Relaxed surfaces of ZrMo7 (P4/mmm)

Miller indices refer to the conventional cell with roughly a = 4.5 Å, c = 6.4 Å. A slab's termination, or an adsorbate's site, needn't be the most stable one. Unless it was free, the lattice is the bulk crystal's, which may come from another functional.

A (100) slab (21 Mo and 3 Zr atoms), relaxed in PBEsol with the first 8 atoms held:
24
Lattice="4.4717 0 0 0 6.34 0 0 0 26.1793" pbc="T T F"
Zr 0 0 11.972
Mo 2.236 1.625 11.972
Mo 0 3.17 11.972
Mo 2.236 4.715 11.972
Mo 2.236 0 14.208
Mo 0 1.625 14.208
Mo 2.236 3.17 14.208
Mo 0 4.715 14.208
Zr 0 0 7.308
Mo 2.236 1.671 7.623
Mo 2.236 4.669 7.623
Mo 0 3.17 7.68
Mo 2.236 0 9.677
Mo 0 1.603 9.718
Mo 0 4.737 9.718
Mo 2.236 3.17 9.753
Zr 0 0 16.443
Mo 0 3.17 16.449
Mo 2.236 1.619 16.467
Mo 2.236 4.721 16.467
Mo 2.236 0 18.577
Mo 0 1.629 18.642
Mo 2.236 3.17 18.554
Mo 0 4.711 18.642

A (001) slab (14 Mo and 2 Zr atoms), relaxed in PBEsol with the first 8 atoms held:
16
Lattice="4.4717 0 0 0 4.4717 0 0 0 26.0552" pbc="T T F"
Mo 0 0 10.67
Mo 2.236 2.236 10.67
Mo 2.236 0 12.215
Mo 0 2.236 12.215
Zr 0 0 13.84
Mo 2.236 2.236 13.84
Mo 2.236 0 15.465
Mo 0 2.236 15.465
Zr 0 0 7.336
Mo 2.236 2.236 7.774
Mo 2.236 0 9.087
Mo 0 2.236 9.087
Mo 0 0 17.035
Mo 2.236 2.236 17.05
Mo 2.236 0 18.412
Mo 0 2.236 18.412

A (112) slab (35 Mo and 5 Zr atoms), relaxed in PBEsol:
40
Lattice="6.3239 0 0 0 8.9548 0 0 0 24.0111" pbc="T T F"
Zr 0 4.494 7.331
Mo 1.574 2.192 7.595
Mo 4.75 2.192 7.595
Mo 1.623 6.772 7.634
Mo 4.701 6.772 7.634
Mo 0 0.005 7.661
Mo 3.162 4.511 7.663
Mo 3.162 8.949 7.686
Mo 0 2.298 9.724
Mo 0 6.689 9.742
Mo 1.58 8.941 9.748
Mo 4.744 8.941 9.748
Zr 3.162 2.264 9.79
Mo 1.567 4.518 9.757
Mo 4.757 4.518 9.757
Mo 3.162 6.72 9.779
Zr 0 0.023 12.006
Mo 3.162 0.023 12.006
Mo 1.581 2.303 12.037
Mo 4.743 2.303 12.037
Mo 0 4.5 12.006
Mo 3.162 4.5 12.006
Mo 1.581 6.698 11.974
Mo 4.743 6.698 11.974
Mo 3.162 2.28 14.232
Zr 3.162 6.736 14.221
Mo 1.58 0.06 14.263
Mo 4.744 0.06 14.263
Mo 0 2.311 14.269
Mo 1.567 4.482 14.254
Mo 4.757 4.482 14.254
Mo 0 6.702 14.287
Mo 3.162 0.051 16.325
Mo 3.162 4.489 16.348
Mo 0 0.041 16.35
Mo 1.623 2.229 16.377
Mo 4.701 2.229 16.377
Mo 1.574 6.809 16.416
Mo 4.75 6.809 16.416
Zr 0 4.506 16.68

A (101) slab (21 Mo and 3 Zr atoms), relaxed in PBEsol with the first 10 atoms held:
24
Lattice="4.4717 0 0 0 7.7584 0 0 0 25.9167" pbc="T T F"
Mo 0 2.564 11.108
Mo 2.236 6.509 11.154
Mo 0 0.013 12.045
Mo 2.236 3.892 12.045
Mo 2.236 1.276 12.935
Mo 0 5.22 12.981
Zr 0 2.604 13.872
Mo 2.236 6.483 13.872
Mo 2.236 3.931 14.808
Mo 0 7.745 14.762
Mo 2.236 1.295 7.833
Mo 0 2.479 8.584
Mo 2.236 6.522 8.597
Mo 0 0.047 9.321
Mo 2.236 3.878 9.291
Zr 0 5.182 10.091
Mo 2.236 1.308 10.261
Mo 0 5.234 15.684
Mo 2.236 1.273 15.761
Mo 0 2.617 16.574
Mo 2.236 6.468 16.566
Mo 2.236 3.941 17.331
Zr 0 0.106 17.598
Mo 0 5.073 18.117

A (113) slab (84 Mo and 12 Zr atoms), relaxed in PBEsol:
96
Lattice="6.3239 0 0 0 22.8192 0 0 0 25.5422" pbc="T T F"
Zr 0 22.754 7.535
Mo 3.162 0.363 7.728
Mo 1.574 2.23 8.059
Mo 4.75 2.23 8.059
Mo 1.575 13.703 8.18
Mo 4.749 13.703 8.18
Mo 0 4.41 8.548
Mo 0 15.718 8.506
Mo 3.162 15.742 8.496
Mo 3.162 4.342 8.575
Mo 1.58 17.88 8.845
Mo 4.744 17.88 8.845
Mo 1.58 6.522 8.876
Mo 4.744 6.522 8.876
Zr 0 8.811 9.032
Zr 3.162 20.178 8.98
Mo 0 20.114 9.344
Mo 3.162 8.745 9.376
Mo 1.649 10.986 9.722
Mo 4.675 10.986 9.722
Mo 1.568 22.401 9.716
Mo 4.756 22.401 9.716
Mo 0 13.118 10.122
Mo 3.162 13.139 10.144
Mo 0 1.731 10.157
Mo 3.162 1.777 10.219
Mo 1.578 3.945 10.585
Mo 4.746 3.945 10.585
Mo 1.578 15.352 10.582
Mo 4.746 15.352 10.582
Mo 0 6.235 11.012
Mo 3.162 17.606 10.986
Zr 3.162 6.178 11.067
Zr 0 17.577 11.051
Mo 1.594 19.793 11.442
Mo 4.73 19.793 11.442
Mo 1.569 8.393 11.458
Mo 4.755 8.393 11.458
Mo 0 10.504 11.819
Mo 3.162 10.528 11.877
Mo 0 21.943 11.912
Mo 3.162 21.929 11.852
Mo 1.577 1.294 12.31
Mo 4.747 1.294 12.31
Mo 1.582 12.686 12.286
Mo 4.742 12.686 12.286
Zr 0 3.534 12.772
Mo 3.162 3.534 12.789
Mo 0 14.922 12.753
Zr 3.162 14.922 12.77
Mo 1.585 17.162 13.232
Mo 4.739 17.162 13.232
Mo 1.58 5.769 13.256
Mo 4.744 5.769 13.256
Mo 3.162 19.331 13.63
Mo 0 7.927 13.665
Mo 3.162 7.952 13.723
Mo 0 19.346 13.69
Mo 1.593 10.062 14.085
Mo 4.731 10.062 14.085
Mo 1.568 21.482 14.1
Mo 4.756 21.482 14.1
Zr 3.162 0.879 14.491
Mo 3.162 12.221 14.53
Zr 0 12.277 14.475
Mo 0 0.849 14.556
Mo 1.584 3.104 14.96
Mo 4.74 3.104 14.96
Mo 1.584 14.511 14.957
Mo 4.74 14.511 14.957
Mo 0 16.678 15.323
Mo 0 5.317 15.398
Mo 3.162 5.338 15.42
Mo 3.162 16.725 15.385
Mo 1.513 7.47 15.821
Mo 4.811 7.47 15.821
Mo 1.594 18.874 15.826
Mo 4.73 18.874 15.826
Mo 0 9.711 16.166
Mo 3.162 21.161 16.199
Zr 3.162 9.645 16.51
Zr 0 21.097 16.562
Mo 1.582 0.575 16.697
Mo 4.742 0.575 16.697
Mo 1.582 11.934 16.667
Mo 4.742 11.934 16.667
Mo 0 2.714 17.046
Mo 3.162 2.738 17.036
Mo 3.162 14.046 16.994
Mo 0 14.114 16.968
Mo 1.587 4.752 17.362
Mo 4.737 4.752 17.362
Mo 1.588 16.225 17.483
Mo 4.736 16.225 17.483
Mo 0 18.092 17.814
Zr 3.162 18.52 18.007

A (111) slab (56 Mo and 8 Zr atoms), relaxed in PBEsol:
64
Lattice="6.3239 0 0 0 14.1695 0 0 0 26.3184" pbc="T T F"
Mo 0 2.652 7.743
Mo 3.162 2.747 7.793
Mo 1.552 0.808 8.289
Mo 4.772 0.808 8.289
Mo 1.747 7.964 8.46
Mo 4.577 7.964 8.46
Zr 0 5.769 8.665
Zr 3.162 12.657 8.682
Mo 3.162 5.822 9
Mo 0 12.85 9.021
Mo 1.578 3.56 9.592
Mo 4.746 3.56 9.592
Mo 1.558 10.574 9.615
Mo 4.766 10.574 9.615
Mo 0 1.418 10.395
Mo 3.162 1.365 10.371
Mo 0 8.492 10.375
Mo 3.162 8.536 10.428
Mo 1.563 6.414 11.04
Mo 4.761 6.414 11.04
Mo 1.6 13.479 11.003
Mo 4.724 13.479 11.003
Mo 0 4.279 11.707
Zr 0 11.341 11.74
Mo 3.162 11.367 11.688
Zr 3.162 4.26 11.756
Mo 1.585 2.099 12.439
Mo 4.739 2.099 12.439
Mo 1.569 9.188 12.487
Mo 4.754 9.188 12.487
Mo 3.162 0.013 13.149
Mo 0 0.017 13.15
Mo 0 7.101 13.169
Mo 3.162 7.097 13.168
Mo 1.592 12.095 13.831
Mo 4.731 12.095 13.831
Mo 1.577 5.014 13.879
Mo 4.747 5.014 13.879
Mo 3.162 2.834 14.611
Zr 0 2.854 14.562
Mo 0 9.916 14.631
Zr 3.162 9.942 14.578
Mo 1.599 0.7 15.278
Mo 4.725 0.7 15.278
Mo 1.562 7.804 15.316
Mo 4.762 7.804 15.316
Mo 0 5.749 15.947
Mo 3.162 5.696 15.923
Mo 0 12.747 15.89
Mo 3.162 12.791 15.944
Mo 1.584 3.554 16.726
Mo 4.74 3.554 16.726
Mo 1.604 10.709 16.703
Mo 4.72 10.709 16.703
Mo 0 1.292 17.318
Mo 3.162 8.433 17.297
Zr 0 8.626 17.637
Zr 3.162 1.344 17.654
Mo 1.415 13.319 17.859
Mo 4.908 13.319 17.859
Mo 1.61 6.305 18.03
Mo 4.714 6.305 18.03
Mo 0 4.366 18.526
Mo 3.162 4.462 18.576

A (312) slab (56 Mo and 8 Zr atoms), relaxed in PBEsol:
64
Lattice="8.9548 0 0 0.0227 10.9627 0 0 0 24.0724" pbc="T T F"
Zr 4.463 7.198 7.44
Mo 8.928 4.654 7.677
Mo 8.968 7.189 7.724
Mo 4.713 10.021 7.712
Mo 8.767 9.952 7.698
Mo 4.536 1.813 7.765
Mo 8.879 1.754 7.751
Mo 4.492 4.453 7.751
Zr 2.254 10.936 8.612
Mo 6.712 2.695 8.801
Mo 2.236 2.761 8.774
Mo 2.257 5.476 8.839
Mo 6.705 5.473 8.814
Mo 2.205 8.167 8.813
Mo 6.774 8.152 8.764
Mo 6.738 10.932 8.87
Mo 4.486 9.137 10.031
Mo 8.947 0.907 10.091
Mo 4.474 0.963 10.079
Mo 4.479 3.686 10.115
Zr 8.948 3.688 10.124
Mo 4.45 6.419 10.088
Mo 0.047 6.45 10.115
Mo 8.971 9.165 10.101
Mo 2.228 1.806 11.324
Mo 2.222 10.037 11.34
Mo 6.716 1.824 11.399
Mo 6.677 4.545 11.384
Mo 2.273 4.592 11.362
Mo 2.25 7.324 11.373
Zr 6.718 7.31 11.395
Mo 6.761 10.059 11.364
Mo 4.511 2.747 12.688
Mo 8.915 2.699 12.71
Mo 4.472 5.467 12.673
Mo 8.96 5.486 12.748
Mo 0.034 8.218 12.732
Mo 4.45 8.195 12.709
Zr 4.493 10.944 12.677
Mo 8.961 10.931 12.7
Zr 2.24 3.603 13.949
Mo 2.186 0.841 13.958
Mo 6.738 0.872 13.984
Mo 6.709 3.606 13.958
Mo 6.714 6.328 13.994
Mo 2.241 6.384 13.981
Mo 2.24 9.089 13.972
Mo 6.725 9.117 14.042
Mo 8.931 1.816 15.233
Mo 4.473 7.322 15.203
Mo 4.483 1.818 15.258
Mo 8.952 4.53 15.298
Mo 4.476 4.596 15.271
Mo 0.051 10.087 15.259
Mo 4.437 10.103 15.308
Zr 8.957 7.318 15.46
Mo 2.22 0.102 16.348
Mo 6.696 2.839 16.321
Mo 2.308 5.537 16.321
Mo 6.652 5.478 16.307
Mo 2.259 2.637 16.395
Mo 6.497 8.233 16.36
Mo 2.443 8.302 16.375
Zr 6.725 0.093 16.633

A (102) slab (28 Mo and 4 Zr atoms), relaxed in PBEsol with the first 16 atoms held:
32
Lattice="4.4717 0 0 0 10.9627 0 0 0 24.1165" pbc="T T F"
Zr 0 0.019 10.119
Mo 0 5.5 10.119
Mo 0 8.218 10.086
Mo 0 2.782 10.151
Mo 2.236 0.958 11.444
Mo 2.236 3.676 11.412
Mo 2.236 6.394 11.379
Mo 2.236 9.157 11.412
Mo 0 1.852 12.705
Mo 0 4.569 12.672
Zr 0 7.333 12.705
Mo 0 10.097 12.737
Mo 2.236 0.028 13.998
Mo 2.236 2.745 13.965
Mo 2.236 5.509 13.998
Mo 2.236 8.273 14.03
Zr 0 3.553 7.474
Mo 0 0.903 7.692
Mo 0 6.39 7.747
Mo 0 9.024 7.766
Mo 2.236 1.847 8.838
Mo 2.236 7.266 8.847
Mo 2.236 9.965 8.786
Mo 2.236 4.569 8.869
Mo 0 0.922 15.282
Mo 0 9.241 15.277
Zr 0 3.734 15.375
Mo 0 6.547 15.363
Mo 2.236 1.868 16.317
Mo 2.236 4.844 16.375
Mo 2.236 7.458 16.372
Mo 2.236 10.153 16.366

A (201) slab (70 Mo and 10 Zr atoms), relaxed in PBEsol:
80
Lattice="8.9434 0 0 0 13.4454 0 0 0 25.5429" pbc="T T F"
Zr 8.92 13.413 7.571
Mo 2.244 6.97 7.775
Mo 6.692 1.422 8.227
Mo 0.143 8.494 8.196
Mo 4.324 8.472 8.187
Mo 2.25 1.525 8.259
Mo 0.017 2.875 8.721
Mo 4.453 2.928 8.744
Mo 2.26 9.816 8.734
Mo 6.692 9.787 8.743
Mo 6.718 4.27 9.13
Mo 2.234 4.467 9.069
Mo 4.5 11.263 9.121
Mo 8.911 11.229 9.159
Zr 4.531 5.96 9.406
Zr 8.884 5.977 9.407
Mo 2.234 12.714 9.626
Mo 6.707 12.714 9.628
Mo 4.465 0.741 10.089
Mo 2.236 7.496 10.145
Mo 6.708 7.553 10.079
Mo 0.004 0.768 10.172
Mo 2.233 2.218 10.67
Mo 6.707 2.194 10.662
Mo 0.024 8.961 10.686
Mo 4.451 8.96 10.68
Mo 0.01 3.714 11.143
Mo 4.462 3.682 11.139
Mo 2.248 10.429 11.231
Mo 6.7 10.41 11.195
Mo 2.233 5.238 11.624
Mo 6.712 5.225 11.616
Zr 4.479 11.948 11.747
Zr 8.94 11.954 11.771
Mo 4.476 6.751 12.178
Mo 8.94 6.76 12.179
Mo 2.25 0.032 12.275
Mo 6.698 0.033 12.273
Mo 6.708 8.218 12.722
Mo 0 1.509 12.777
Mo 4.472 1.496 12.766
Mo 2.236 8.233 12.82
Mo 2.226 2.972 13.27
Mo 6.722 2.972 13.267
Mo 0.004 9.699 13.365
Mo 4.468 9.69 13.364
Zr 0.007 4.503 13.796
Zr 4.468 4.496 13.771
Mo 2.241 11.225 13.927
Mo 6.705 11.212 13.918
Mo 2.228 6.04 14.348
Mo 6.72 6.021 14.312
Mo 4.481 12.736 14.399
Mo 8.934 12.768 14.404
Mo 2.235 0.811 14.881
Mo 6.705 0.787 14.873
Mo 4.495 7.489 14.857
Mo 8.923 7.49 14.863
Mo 4.476 2.237 15.371
Mo 6.708 8.954 15.398
Mo 8.936 2.264 15.454
Mo 2.236 8.897 15.464
Mo 2.235 3.736 15.914
Mo 6.705 3.736 15.916
Zr 0.059 10.49 16.136
Zr 4.412 10.473 16.136
Mo 0.028 5.187 16.422
Mo 4.439 5.221 16.384
Mo 2.246 12.18 16.413
Mo 6.706 11.983 16.474
Mo 4.489 0.129 16.822
Mo 8.925 0.077 16.799
Mo 6.732 6.634 16.809
Mo 2.22 6.663 16.8
Mo 6.722 1.479 17.284
Mo 2.22 1.582 17.315
Mo 4.615 7.956 17.347
Mo 8.795 7.978 17.356
Mo 6.716 9.48 17.768
Zr 4.448 3.037 17.971

A (103) slab (42 Mo and 6 Zr atoms), relaxed in PBEsol with the first 18 atoms held:
48
Lattice="4.4717 0 0 0 14.8378 0 0 0 26.3921" pbc="T T F"
Mo 0 14.831 11.249
Mo 2.236 7.446 11.321
Zr 0 2.709 11.763
Mo 2.236 10.128 11.763
Mo 2.236 12.81 12.205
Mo 0 5.425 12.277
Mo 2.236 0.688 12.718
Mo 0 8.106 12.718
Mo 2.236 3.403 13.232
Mo 0 10.788 13.16
Mo 2.236 6.085 13.674
Zr 0 13.504 13.674
Mo 2.236 8.767 14.115
Mo 0 1.382 14.187
Mo 0 4.064 14.629
Mo 2.236 11.482 14.629
Mo 0 6.745 15.071
Mo 2.236 14.198 15.143
Mo 2.236 0.492 7.735
Zr 0 10.847 7.951
Mo 2.236 3.238 8.122
Mo 2.236 5.816 8.55
Mo 0 13.608 8.486
Mo 0 1.282 8.928
Mo 2.236 8.738 9.127
Mo 0 3.949 9.26
Mo 2.236 11.493 9.41
Zr 0 6.725 9.729
Mo 2.236 14.129 9.863
Mo 2.236 2.022 10.288
Mo 0 9.484 10.323
Mo 2.236 4.746 10.799
Mo 0 12.135 10.794
Mo 2.236 2.039 15.526
Zr 0 9.445 15.577
Mo 2.236 4.707 16.067
Mo 0 12.171 16.069
Mo 0 0.05 16.54
Mo 2.236 7.437 16.541
Mo 0 2.689 17.022
Mo 2.236 10.242 17.085
Mo 2.236 12.92 17.487
Zr 0 5.499 17.659
Mo 0 8.168 17.833
Mo 2.236 0.769 17.853
Mo 2.236 3.211 18.196
Mo 0 11.014 18.238
Mo 0 13.576 18.672

A (210) slab (42 Mo and 6 Zr atoms), relaxed in PBEsol with the first 16 atoms held:
48
Lattice="6.34 0 0 0 9.999 0 0 0 25.9989" pbc="T T F"
Zr 0 2 11.5
Mo 3.17 2 11.5
Mo 1.625 6.999 11.5
Mo 4.715 6.999 11.5
Mo 1.625 0 12.5
Mo 4.715 0 12.5
Mo 0 5 12.5
Mo 3.17 5 12.5
Mo 1.625 3 13.499
Mo 4.715 3 13.499
Zr 0 7.999 13.499
Mo 3.17 7.999 13.499
Mo 0 1 14.499
Mo 3.17 1 14.499
Mo 1.625 5.999 14.499
Mo 4.715 5.999 14.499
Zr 0 0.029 7.451
Mo 1.676 4.78 7.674
Mo 4.664 4.78 7.674
Mo 3.17 9.848 7.77
Mo 3.17 3.026 8.534
Mo 0 3.053 8.508
Mo 1.646 8.052 8.527
Mo 4.694 8.052 8.527
Zr 0 6.024 9.432
Mo 1.604 1.004 9.472
Mo 4.736 1.004 9.472
Mo 3.17 5.996 9.507
Mo 1.625 4.009 10.519
Mo 4.715 4.009 10.519
Mo 0 9.016 10.452
Mo 3.17 8.989 10.549
Mo 3.17 4 15.449
Zr 0 4.005 15.473
Mo 1.612 9.032 15.52
Mo 4.728 9.032 15.52
Mo 1.616 1.997 16.533
Mo 4.724 1.997 16.533
Mo 0 7.019 16.524
Mo 3.17 6.968 16.464
Mo 3.17 9.906 17.392
Mo 1.608 4.945 17.551
Mo 4.732 4.945 17.551
Zr 0 9.987 17.741
Mo 3.17 3.085 18.258
Mo 0 3.188 18.318
Mo 1.724 7.853 18.263
Mo 4.616 7.853 18.263

A (211) slab (84 Mo and 12 Zr atoms), relaxed in PBEsol:
96
Lattice="8.9548 0 0 -4.4433 14.8464 0 0 0 26.4431" pbc="T T F"
Mo -2.232 12.854 7.768
Mo 2.309 12.905 7.776
Mo 4.457 8.429 8.089
Mo 6.712 0.526 8.198
Mo 2.219 0.722 8.18
Mo 0.145 7.923 8.241
Zr 0.052 10.746 8.23
Zr 6.685 3.323 8.354
Mo 2.244 3.243 8.627
Mo 4.499 10.738 8.587
Mo 0.025 13.517 8.929
Mo 4.509 13.503 8.942
Mo 2.034 5.882 9.019
Mo 6.894 6.064 9.061
Mo -0.029 1.328 9.411
Mo 4.493 1.351 9.449
Mo -2.207 8.798 9.423
Mo 2.231 8.784 9.384
Mo 0.049 4.018 9.839
Mo -2.222 11.471 9.841
Mo 2.282 11.532 9.849
Mo 4.436 3.968 9.875
Zr 4.466 6.737 10.186
Mo 0.017 6.747 10.39
Zr -2.214 14.211 10.432
Mo 2.262 14.216 10.422
Mo 6.686 2.049 10.842
Mo -0.024 9.473 10.821
Mo 4.545 9.489 10.835
Mo 2.266 2.078 10.879
Mo 2.245 4.721 11.337
Mo 6.722 4.725 11.253
Mo 0.031 12.14 11.278
Mo 4.494 12.162 11.359
Mo -2.221 7.462 11.74
Mo 4.505 0.044 11.81
Mo 2.243 7.392 11.764
Mo 4.461 14.831 11.845
Zr -0.013 2.692 12.3
Mo 4.486 2.709 12.271
Mo -2.206 10.129 12.26
Zr 2.249 10.123 12.264
Mo 0.034 5.404 12.733
Mo 4.457 5.372 12.711
Mo 2.283 12.837 12.746
Mo -2.24 12.794 12.76
Mo 4.483 8.072 13.141
Mo 6.7 0.673 13.25
Mo 0.022 8.087 13.193
Mo 2.239 0.688 13.302
Mo 2.265 3.387 13.732
Mo 6.688 3.356 13.71
Mo -0.005 10.769 13.697
Mo 4.518 10.812 13.683
Zr 6.734 6.068 14.143
Mo 2.236 6.051 14.172
Zr 0.03 13.483 14.179
Mo 4.485 13.477 14.183
Mo 2.216 8.715 14.633
Mo -2.182 8.775 14.598
Mo -0.012 1.298 14.703
Mo 4.479 1.367 14.679
Mo 4.476 4.039 15.106
Mo -2.215 11.444 15.084
Mo 0 4.035 15.19
Mo 2.247 11.466 15.165
Mo 0.036 6.711 15.601
Mo 4.456 6.681 15.565
Mo -2.266 14.117 15.608
Mo 2.302 14.133 15.622
Mo 0.017 9.39 16.022
Zr 4.493 9.395 16.012
Mo 6.705 2.013 16.053
Zr 2.256 2.023 16.258
Mo 6.673 4.742 16.604
Mo 2.286 4.792 16.568
Mo -0.004 12.074 16.594
Mo 4.5 12.135 16.602
Mo -2.204 7.432 17.032
Mo 2.228 7.408 16.994
Mo 4.485 14.808 17.02
Mo 0.048 14.822 17.059
Mo -0.172 2.696 17.382
Mo 4.687 2.877 17.424
Mo -2.23 10.103 17.501
Mo 2.254 10.089 17.514
Mo 4.478 5.516 17.816
Mo -2.22 12.868 17.856
Zr 0.036 5.437 18.089
Mo 6.577 0.837 18.202
Mo 0.01 8.233 18.246
Zr 2.227 12.86 18.213
Mo 4.502 8.037 18.263
Mo 2.265 0.331 18.354
Mo -0.031 10.702 18.667
Mo 4.511 10.752 18.675

A (102) slab (56 Mo and 8 Zr atoms), relaxed in PBEsol:
64
Lattice="8.9434 0 0 0 10.9627 0 0 0 25.4095" pbc="T T F"
Mo 2.236 0.013 7.811
Mo 2.236 2.724 7.766
Mo 2.236 5.484 7.837
Mo 2.236 8.218 7.812
Zr 4.615 3.623 8.658
Zr 8.8 3.623 8.658
Mo 0.024 0.832 8.865
Mo 4.448 0.832 8.865
Mo 0.026 6.434 8.925
Mo 4.446 6.434 8.925
Mo 0.053 9.088 8.961
Mo 4.418 9.088 8.961
Mo 6.708 10.055 10.003
Mo 2.236 1.918 10.12
Mo 6.708 1.855 10.112
Mo 2.236 4.593 10.134
Mo 6.708 4.652 10.145
Mo 6.708 7.347 10.076
Mo 2.236 10.066 10.138
Mo 2.236 7.319 10.172
Zr 4.483 0.046 11.426
Zr 8.932 0.046 11.426
Mo 4.493 2.813 11.4
Mo 8.923 2.813 11.4
Mo 4.485 5.479 11.371
Mo 8.93 5.479 11.371
Mo 4.491 8.225 11.386
Mo 8.924 8.225 11.386
Mo 6.708 6.37 12.65
Mo 6.708 0.98 12.722
Mo 2.236 3.673 12.72
Mo 6.708 3.678 12.69
Mo 2.236 6.372 12.688
Mo 2.236 9.16 12.743
Mo 6.708 9.154 12.666
Mo 2.236 0.982 12.76
Mo 0.013 1.873 14.038
Mo 4.458 1.873 14.038
Mo 0.021 4.539 14.01
Mo 4.451 4.539 14.01
Zr 0.012 7.306 13.983
Zr 4.46 7.306 13.983
Mo 0.019 10.089 14.024
Mo 4.452 10.089 14.024
Mo 6.708 0.033 15.237
Mo 2.236 0.005 15.334
Mo 2.236 2.7 15.265
Mo 6.708 2.758 15.276
Mo 6.708 5.434 15.29
Mo 2.236 5.497 15.297
Mo 6.708 8.248 15.271
Mo 2.236 8.259 15.406
Mo 4.525 9.226 16.448
Mo 8.89 9.226 16.448
Mo 4.498 0.918 16.484
Mo 8.917 0.918 16.484
Mo 4.496 6.519 16.545
Mo 8.92 6.519 16.545
Zr 0.144 3.729 16.751
Zr 4.328 3.729 16.751
Mo 6.708 1.868 17.573
Mo 6.708 4.627 17.644
Mo 6.708 7.338 17.599
Mo 6.708 10.097 17.597

A (210) slab (84 Mo and 12 Zr atoms), relaxed in PBEsol:
96
Lattice="9.999 0 0 0 12.6801 0 0 0 26.9989" pbc="T T F"
Mo 6.858 0.037 7.751
Mo 2.166 8.051 7.776
Mo 6.916 9.539 7.769
Mo 2.199 10.924 7.773
Zr 0.055 0.019 8.313
Zr 0.035 6.369 8.328
Mo 5.038 11.086 8.532
Mo 4.99 1.534 8.6
Mo 4.755 4.586 8.605
Mo 5.018 8.142 8.551
Mo 9.899 3.174 8.73
Mo 0.082 9.529 8.662
Mo 7.974 1.6 9.472
Mo 3.056 3.16 9.524
Mo 8.1 4.639 9.524
Mo 3.002 6.319 9.466
Mo 8.008 8.028 9.481
Mo 7.975 11.094 9.48
Mo 2.983 12.651 9.498
Mo 3.021 9.52 9.607
Mo 1.019 4.733 10.437
Zr 6.022 6.312 10.359
Mo 0.982 1.609 10.453
Mo 5.984 3.156 10.486
Mo 0.971 7.968 10.503
Mo 0.953 11.08 10.511
Mo 6.006 9.507 10.586
Zr 5.984 12.677 10.59
Mo 9.006 6.332 11.427
Mo 9.017 0.016 11.475
Mo 3.98 1.639 11.513
Mo 8.974 3.171 11.523
Mo 3.999 4.707 11.485
Mo 4.029 7.935 11.518
Mo 9.003 9.517 11.551
Mo 3.993 11.062 11.565
Zr 1.989 0.001 12.521
Mo 7 1.63 12.514
Mo 1.976 3.167 12.497
Mo 6.986 4.728 12.457
Zr 1.997 6.34 12.481
Mo 7.014 7.943 12.481
Mo 2.003 9.514 12.532
Mo 7.021 11.048 12.536
Mo 5.013 6.335 13.431
Mo 9.992 1.618 13.49
Mo 4.987 3.173 13.459
Mo 9.982 4.719 13.453
Mo 0.007 7.958 13.509
Mo 5.012 9.513 13.54
Mo 0.017 11.059 13.546
Mo 4.986 12.675 13.568
Zr 8.002 0 14.518
Mo 2.985 1.603 14.518
Mo 7.997 3.174 14.466
Mo 2.978 4.708 14.463
Zr 8.011 6.341 14.478
Mo 3 7.97 14.485
Mo 8.023 9.507 14.502
Mo 3.013 11.068 14.542
Mo 0.996 3.177 15.447
Mo 6.006 4.722 15.434
Mo 5.97 1.595 15.481
Mo 0.982 6.356 15.523
Mo 6.019 7.979 15.486
Mo 1.025 9.511 15.476
Mo 6 11.047 15.514
Mo 0.993 12.672 15.572
Mo 3.993 3.167 16.413
Zr 4.015 6.337 16.409
Mo 9.028 1.628 16.496
Mo 9.046 4.74 16.488
Mo 9.017 7.949 16.546
Mo 4.015 9.496 16.513
Mo 8.98 11.073 16.561
Zr 3.978 12.652 16.64
Mo 6.978 3.18 17.392
Mo 1.991 1.688 17.518
Mo 2.024 4.754 17.519
Mo 7.016 6.311 17.501
Mo 2.025 7.941 17.527
Mo 6.943 9.5 17.474
Mo 1.899 10.979 17.475
Mo 6.997 12.659 17.533
Mo 9.917 3.189 18.337
Mo 0.1 9.514 18.269
Mo 4.981 1.802 18.448
Mo 5.009 7.874 18.399
Mo 5.244 10.926 18.394
Mo 4.961 4.746 18.466
Zr 9.964 0.029 18.671
Zr 9.944 6.359 18.686
Mo 7.833 1.711 19.223
Mo 3.083 3.199 19.23
Mo 7.8 4.583 19.226
Mo 3.141 6.377 19.248
